Relaxed surfaces of BaYAlTiO6 (Cm)

Miller indices refer to the conventional cell with roughly a = 7.8 Å, b = 7.7 Å, c = 7.7 Å, beta = 90.3°. A slab's termination, or an adsorbate's site, needn't be the most stable one. Unless it was free, the lattice is the bulk crystal's, which may come from another functional.

A (001) slab (4 Al, 4 Ba, 24 O, 4 Ti and 4 Y atoms), relaxed in r2SCAN with the first 15 atoms held:
40
Lattice="5.4545 0 0 0.0718 5.4541 0 0 0 29.3554" pbc="T T F"
Al 5.429 2.688 11.747
Al 2.759 5.393 11.747
O 1.283 1.266 11.818
Ba 2.698 2.663 13.649
O 5.344 2.75 13.738
O 2.82 5.307 13.738
Ba 5.498 5.426 13.674
O 1.518 1.498 15.618
Ti 5.435 2.692 15.731
Ti 2.763 5.399 15.731
O 4.249 1.004 15.882
O 1.06 4.235 15.882
O 3.774 3.724 16.036
O 2.411 0.159 17.612
O 0.19 2.409 17.612
O 1.471 1.451 7.626
Ti 5.486 2.621 8.108
Ti 2.693 5.451 8.108
O 4.19 1.167 8.157
O 1.222 4.174 8.157
O 3.962 3.91 8.387
O 2.376 0.271 9.851
O 0.302 2.372 9.851
Y 2.685 2.649 9.991
Y 5.511 5.439 10.006
O 4.121 4.067 11.344
O 4.025 1.347 11.473
O 1.4 4.007 11.473
Y 2.607 2.573 17.834
Y 0.033 0.032 17.856
O 4.136 4.082 19.123
O 3.963 1.359 19.3
O 1.411 3.945 19.3
O 1.228 1.212 19.547
Al 5.398 2.668 19.525
Al 2.739 5.363 19.525
Ba 2.661 2.626 21.445
O 5.318 2.754 21.375
O 2.824 5.282 21.375
Ba 5.457 5.386 21.466

A (010) slab (6 Al, 6 Ba, 36 O, 6 Ti and 6 Y atoms), relaxed in r2SCAN with the first 28 atoms held:
60
Lattice="7.7177 0 0 0.0398 7.7644 0 0 0 28.0021" pbc="T T F"
O 0.074 1.99 11.966
O 5.647 3.925 12.021
O 5.627 0.043 12.149
Ti 2.067 1.955 12.072
Al 5.801 1.983 12.07
Ti 2.087 5.837 12.099
Al 5.821 5.865 12.101
O 0.094 5.872 12.205
O 3.948 1.995 12.42
O 2.228 3.984 12.439
Ba 7.693 0.052 14.001
Y 4.095 0.179 14.001
O 1.952 1.701 14.001
O 5.872 2.049 14.001
Y 4.137 3.783 14.001
Ba 0.02 3.882 14.001
O 5.509 5.8 14.001
O 2.394 6.293 14.001
O 3.948 1.995 15.582
O 2.228 3.984 15.563
O 0.094 5.872 15.798
O 5.627 0.043 15.853
Ti 2.067 1.955 15.931
Al 5.801 1.983 15.932
Ti 2.087 5.837 15.903
Al 5.821 5.865 15.902
O 0.074 1.99 16.036
O 5.647 3.925 15.981
O 7.691 6.084 8.078
O 2.403 4.158 8.291
Ti 2.147 5.818 8.284
O 4.011 6.552 8.279
O 5.548 4.1 8.543
Al 5.812 5.793 8.457
Ba 0.034 3.825 9.899
Ba 0.028 0.164 10.069
Y 4.135 3.603 10.086
O 1.948 6.031 10.059
O 5.466 1.807 10.243
O 2.458 2.04 10.212
O 5.909 6.233 10.17
Y 4.077 7.759 10.41
O 3.945 5.85 11.73
O 2.186 0.058 11.893
O 2.186 0.058 16.109
O 3.945 5.85 16.272
Y 4.077 7.759 17.592
O 5.466 1.807 17.759
O 2.458 2.04 17.79
O 5.909 6.233 17.832
Ba 0.028 0.164 17.933
Y 4.135 3.603 17.916
O 1.948 6.031 17.943
Ba 0.034 3.825 18.103
O 5.548 4.1 19.459
Al 5.812 5.793 19.545
O 2.403 4.158 19.711
Ti 2.147 5.818 19.718
O 4.011 6.552 19.723
O 7.691 6.084 19.924

A (001) slab (4 Al, 4 Ba, 24 O, 4 Ti and 4 Y atoms), relaxed in r2SCAN with the first 17 atoms held:
40
Lattice="5.4545 0 0 0.0718 5.4541 0 0 0 29.4042" pbc="T T F"
O 2.411 0.159 11.863
O 0.19 2.409 11.863
Y 0.028 0.027 12.042
Y 2.593 2.559 12.02
O 4.113 4.059 13.405
O 3.984 1.331 13.552
O 1.383 3.967 13.552
Al 5.401 2.66 13.716
Al 2.731 5.365 13.716
O 1.255 1.239 13.787
Ba 2.67 2.635 15.618
Ba 5.47 5.398 15.642
O 5.315 2.722 15.707
O 2.792 5.279 15.707
O 1.489 1.47 17.587
Ti 5.407 2.664 17.7
Ti 2.735 5.372 17.7
Ba 2.709 2.674 7.897
Ba 5.511 5.439 7.937
O 5.323 2.726 8.035
O 2.796 5.287 8.035
O 1.577 1.557 9.827
Ti 5.431 2.695 9.993
Ti 2.766 5.395 9.993
O 4.302 0.949 10.075
O 1.006 4.29 10.075
O 3.722 3.673 10.221
O 4.218 0.955 17.809
O 1.01 4.205 17.809
O 3.725 3.676 17.992
O 2.374 0.126 19.569
O 0.158 2.372 19.569
Y 2.59 2.556 19.894
Y 5.506 5.434 19.907
O 4.051 3.998 21.156
O 3.977 1.273 21.284
Al 5.394 2.61 21.339
O 1.325 3.96 21.284
Al 2.681 5.359 21.339
O 1.243 1.227 21.561

A (110) slab (4 Al, 4 Ba, 24 O, 4 Ti and 4 Y atoms), relaxed in r2SCAN with the first 16 atoms held:
40
Lattice="5.4545 0 0 -0.0281 7.7176 0 0 0 26.6159" pbc="T T F"
O 0.29 3.909 11.698
Y 2.693 4.065 11.849
Ba 2.77 7.663 11.938
O 5.444 0.034 12.025
Ti 0.081 2.028 11.974
Al 0.046 5.762 11.956
O 3.874 2.329 13.008
O 1.483 5.593 13.262
O 4.213 5.445 13.354
O 1.16 2.173 13.518
O 2.92 0.025 14.582
Ti 2.863 2.018 14.682
Al 2.831 5.752 14.661
Ba 0.115 7.678 14.701
Y 0.199 4.078 14.771
O 2.583 3.898 14.902
O 1.211 2.231 8.198
O 4.424 5.457 8.259
Ba 0.06 7.682 8.832
O 2.865 0.014 9.095
Ti 2.602 1.988 9.283
Y 0.153 4.003 9.35
Al 3.034 5.774 9.365
O 2.597 3.955 9.45
O 4.454 2.144 10.203
O 1.331 5.86 10.389
O 4.038 5.642 10.848
O 1.706 1.958 10.879
O 4.525 2.177 15.657
O 1.429 5.835 15.867
O 4.177 5.593 16.315
O 1.836 1.89 16.364
O 0.411 3.848 17.163
Ti 5.378 2.017 17.293
Y 2.698 3.998 17.268
Al 0.358 5.807 17.298
O 0.079 0.037 17.528
Ba 2.833 7.671 17.84
O 3.971 2.374 18.319
O 1.69 5.553 18.474

A (11-2) slab (8 Al, 8 Ba, 48 O, 8 Ti and 8 Y atoms), relaxed in r2SCAN with the first 28 atoms held:
80
Lattice="5.4545 0 0 0.1156 13.3396 0 0 0 28.2319" pbc="T T F"
O 2.583 11.327 11.81
O 3.874 8.875 12.003
O 1.16 9.203 12.424
O 1.439 2.071 12.635
O 4.169 2.061 12.809
Y 2.649 0.036 13.071
O 0.362 13.163 13.112
Ti 2.863 10.065 13.22
Al 2.787 3.307 13.311
Ba 2.798 6.628 13.335
O 5.444 6.751 13.313
O 4.421 11.016 13.71
O 1.383 4.43 14.021
O 1.689 11.266 14.211
O 4.113 4.37 14.265
Y 0.156 2.433 14.743
O 2.92 8.837 14.793
Ti 0.152 12.306 14.809
Al 0.074 5.549 14.901
Ba 0.144 8.897 14.914
O 2.539 2.436 14.965
O 3.946 13.324 15.158
O 1.117 0.312 15.579
O 1.511 6.52 15.79
O 4.241 6.51 15.964
Y 2.721 4.485 16.226
O 0.319 4.272 16.267
Ti 2.819 1.174 16.376
O 0.13 2.392 7.352
O 4.616 8.774 8.075
Ba 0.182 13.282 8.202
O 3.098 13.244 8.649
Ti 5.425 3.44 8.689
Y 0.091 6.85 8.743
O 2.307 7.008 8.706
O 4.157 4.8 8.817
Al 5.54 9.949 8.992
O 1.402 4.508 9.115
O 1.587 10.854 9.212
O 4.317 10.902 9.82
Y 2.898 8.903 9.857
Ba 2.661 2.036 9.997
Ti 2.746 5.631 9.957
O 0.631 8.651 10.046
O 5.325 2.252 10.138
Al 2.874 12.194 10.069
O 4.206 6.807 10.559
O 1.31 13.262 10.76
O 1.401 6.552 11.061
O 4.098 13.267 11.211
O 2.895 4.372 11.564
Al 5.411 1.061 11.734
Ti 0.105 7.839 11.735
Y 0.212 11.403 11.704
Ba 0.063 4.409 11.781
Al 2.864 7.767 16.405
Ba 2.874 11.023 16.443
O 5.501 11.256 16.397
O 4.436 2.083 16.853
O 1.484 8.835 17.145
O 4.199 8.726 17.401
O 1.766 2.445 17.512
Y 0.205 6.836 17.802
O 2.975 13.196 17.901
O 2.599 6.799 18.019
Ti 0.088 3.316 18.066
Al 0.115 9.807 18.291
Ba 0.21 13.234 18.257
O 3.905 4.482 18.384
O 1.541 10.852 18.921
O 1.052 4.863 18.982
O 4.189 10.776 19.075
Ti 2.726 5.575 19.329
Y 2.682 8.727 19.309
O 0.475 8.371 19.385
Al 2.883 11.939 19.35
O 5.34 2.258 19.488
Ba 2.7 1.999 20.094
O 3.08 6.798 20.523
O 2.708 13.074 20.587

A (20-1) slab (6 Al, 6 Ba, 36 O, 6 Ti and 6 Y atoms), relaxed in r2SCAN with the first 24 atoms held:
60
Lattice="7.6629 0 0 -3.8315 8.6214 0 0 0 26.274" pbc="T T F"
Ba 0 1.685 11.423
O -2.251 6.087 11.375
O 2.251 6.087 11.375
Ba 3.831 1.73 11.459
O 0 4.495 11.713
Ti -1.902 4.426 12.258
Ti 1.902 4.426 12.258
O -1.98 8.466 12.362
O 1.98 8.466 12.362
O 3.831 4.438 12.537
Y 3.831 7.037 12.93
O 1.797 2.631 13.124
O 5.866 2.631 13.124
Y 0 7.181 13.169
O -1.562 5.387 13.849
O 1.562 5.387 13.849
O 3.831 0.89 13.936
Al 1.9 0.857 14.027
Al 5.762 0.857 14.027
O 0 0.608 14.225
Ba 3.831 3.415 14.899
Ba 0 3.46 14.934
O -1.581 7.818 14.851
O 1.581 7.818 14.851
O 1.396 1.961 7.235
Ba -3.559 8.365 7.812
O 4.014 3.005 8.114
O -0.52 3.547 8.507
Ti 2.292 2.384 8.619
Ti 5.657 2.686 8.9
O -1.925 6.57 8.939
O 1.977 6.6 8.919
O 5.797 0.931 9.515
Y 0.101 5.485 9.543
O 2.088 0.81 9.598
Y 3.809 5.446 9.816
O 2.096 3.704 10.074
O 5.307 3.609 10.437
Al 1.936 7.748 10.446
O 3.85 7.82 10.421
Al -1.861 7.706 10.491
O 0.035 7.515 10.752
O 3.806 6.191 15.281
O 5.694 1.613 15.748
O 1.97 1.617 15.83
Ti -2.022 6.243 15.897
Ti 1.991 6.368 15.983
O 0.067 6.185 16.219
Y 3.823 0.054 16.328
O 5.634 4.398 16.636
O 1.943 4.205 17.008
Y 0.207 0.438 17.137
Al 5.562 2.686 17.172
O -2.141 7.258 17.333
O 2.183 7.504 17.342
Al 2.288 2.499 17.453
O 3.993 2.148 17.592
O -0.624 2.464 17.963
O 1.612 1.268 18.434
Ba -0.053 4.909 18.459

A (112) slab (8 Al, 8 Ba, 48 O, 8 Ti and 8 Y atoms), relaxed in r2SCAN with the first 29 atoms held:
80
Lattice="5.4545 0 0 -0.1718 13.3849 0 0 0 28.4039" pbc="T T F"
Ti -0.019 3.437 11.919
O 2.411 6.591 11.995
Y 0.028 6.802 12.066
O 4.041 8.749 12.359
O 1.311 8.91 12.426
O 3.774 2.769 12.764
O 1.06 2.263 12.932
O 0.19 4.752 13.293
Ba 2.598 11.189 13.346
Al 2.659 7.861 13.367
Ti 2.763 1.225 13.48
Y 2.593 4.72 13.507
O 5.244 11.169 13.469
O 3.984 6.607 14.051
O 4.321 0.446 14.214
O 1.255 6.818 14.19
O 1.418 13.276 14.283
O 2.72 9.08 14.943
Al -0.054 5.616 14.952
Ba -0.056 8.945 14.96
O 2.483 2.134 15.14
Ti -0.119 12.365 15.064
Y 0.099 2.345 15.211
O 4.113 4.293 15.504
O 1.383 4.454 15.571
O 3.674 11.697 15.908
O 0.96 11.191 16.077
O 0.262 0.296 16.437
Ba 2.67 6.733 16.491
O 0.119 2.006 7.685
O 5.286 9.148 7.691
Ba 0.005 4.287 8.237
O 2.798 4.591 8.731
Al 0.028 0.869 8.924
Ti 5.242 7.902 8.923
O 2.301 10.693 8.889
Y 0.109 11.036 8.93
O 4.051 13.049 9.245
O 1.24 13.203 9.319
O 3.615 7.333 9.527
O 0.999 6.651 9.592
Ba 2.71 2.176 9.946
Al 2.631 12.125 9.979
Ti 2.685 5.591 10.205
O 0.123 9.122 10.229
O 5.352 2.142 10.365
Y 2.557 9.149 10.469
O 3.934 11.011 10.942
O 4.351 4.942 11.004
O 1.602 4.263 11.148
O 1.204 11.21 11.101
Al -0.117 10.084 11.837
Ba -0.11 13.355 11.841
O 2.827 0.239 11.881
Al 2.744 3.378 16.496
Ti 2.643 10.146 16.528
Y 2.683 0.387 16.569
O 5.295 6.775 16.755
O 4.075 2.175 17.158
O 1.403 2.355 17.391
O 1.519 8.821 17.39
O 4.165 9.43 17.443
Y -0.03 11.361 18.125
Al 0.025 1.204 18.213
Ba 0.008 4.389 18.238
O 2.79 4.648 18.173
O 2.252 11.108 18.188
Ti -0.023 8.017 18.338
O 4.023 13.178 18.563
O 1.286 13.377 18.854
O 1.098 6.812 19.312
O 3.815 7.377 19.276
Al 2.666 12.382 19.349
O 0.303 9.523 19.494
O 5.281 2.264 19.634
Ti 2.684 5.89 19.581
Y 2.538 9.397 19.596
Ba 2.725 2.381 20.026
O 3.012 11.226 20.572
O 2.793 4.866 20.929

A (010) slab (12 Al, 12 Ba, 72 O, 12 Ti and 12 Y atoms), relaxed in r2SCAN with the first 56 atoms held:
120
Lattice="7.7645 0 0 -0.079 15.4352 0 0 0 27.2944" pbc="T T F"
Ba 0.052 0.025 11.731
Ba 3.883 0 11.731
O 2.04 1.856 11.731
O 5.789 2.238 11.731
Y 0.16 3.623 11.731
Y 3.764 3.6 11.731
O 6.266 5.356 11.731
O 1.671 5.774 11.731
Ba 0.013 7.743 11.731
Ba 3.843 7.718 11.731
O 2 9.574 11.731
O 5.749 9.956 11.731
Y 0.121 11.341 11.731
Y 3.725 11.318 11.731
O 6.226 13.073 11.731
O 1.632 13.492 11.731
O 1.976 3.78 13.312
O 3.956 5.51 13.293
O 1.936 11.498 13.312
O 3.916 13.227 13.293
O 5.833 7.654 13.528
O 5.794 15.371 13.528
Al 5.855 1.927 13.632
O 0.033 2.09 13.583
Ti 5.808 5.66 13.633
Al 5.816 9.644 13.632
O -0.007 9.808 13.583
Ti 5.769 13.378 13.633
Al 1.973 1.927 13.662
O 3.915 2.09 13.711
Ti 1.926 5.66 13.661
Al 1.933 9.644 13.662
O 3.875 9.808 13.711
Ti 1.887 13.378 13.661
O 1.951 7.654 13.766
O 1.911 15.371 13.766
O 5.858 3.78 13.982
O 0.074 5.51 14.001
O 5.818 11.498 13.982
O 0.034 13.227 14.001
Ba 0 0 15.563
Ba 3.935 0.025 15.563
O 5.922 1.856 15.563
O 1.907 2.238 15.563
Y 4.043 3.623 15.563
Y 7.647 3.6 15.563
O 2.383 5.356 15.563
O 5.553 5.774 15.563
Ba -0.039 7.718 15.563
Ba 3.895 7.743 15.563
O 5.883 9.574 15.563
O 1.867 9.956 15.563
Y 4.003 11.341 15.563
Y 7.607 11.318 15.563
O 2.344 13.073 15.563
O 5.514 13.492 15.563
Ba 3.994 7.971 7.823
Ba 7.723 0.072 7.904
O 5.58 9.892 7.874
O 2.059 12.921 7.919
O 5.601 13.246 7.854
O 2.107 10.021 7.969
Y 0.233 11.331 8.336
Y 3.972 11.484 8.26
O 0.024 13.527 9.434
O 2.063 0.024 9.526
O 5.98 3.777 9.533
O 0.084 5.766 9.529
O 2.15 7.634 9.632
Ti 5.839 13.425 9.627
Ti 1.983 13.528 9.648
O 5.87 0.098 9.713
O 6.115 11.53 9.708
O 0.126 1.906 9.77
O 5.72 7.658 9.774
Al 1.956 9.545 9.793
Al 5.879 9.621 9.776
O 0.034 9.657 9.84
Al 2.04 1.915 9.944
Al 5.747 1.979 9.946
O 3.896 2.089 9.893
Ti 5.897 5.548 9.918
Ti 1.862 5.71 9.919
O 3.885 9.91 9.9
O 3.97 5.544 9.983
O 3.891 13.066 10.048
O 1.92 3.797 10.102
O 1.712 11.526 10.101
O 5.633 3.809 17.193
O 0.048 5.349 17.246
O 5.763 11.514 17.192
Al 5.883 9.632 17.35
Al 1.825 9.697 17.349
O 0.048 13.262 17.311
O 0.042 2.192 17.394
O -0.025 9.806 17.401
Ti 1.976 13.266 17.377
Ti 5.705 13.427 17.375
Al 5.878 1.827 17.501
Al 2.036 1.903 17.518
O 3.955 1.94 17.454
O 3.968 9.623 17.524
O 1.798 15.375 17.52
O 2.272 3.813 17.586
Ti 5.904 5.811 17.647
O 1.948 7.815 17.581
Ti 1.996 5.707 17.667
O 5.992 15.351 17.662
O 5.906 7.741 17.768
O 2.058 11.494 17.761
O 3.927 13.484 17.765
O 3.946 5.81 17.86
Y 4.155 3.614 18.958
Y 0.13 3.766 19.035
O 6.029 2.303 19.325
O 1.737 2.175 19.421
O 5.981 5.204 19.375
O 1.758 5.528 19.44
Ba 3.802 7.789 19.39
Ba 0.151 0.253 19.471
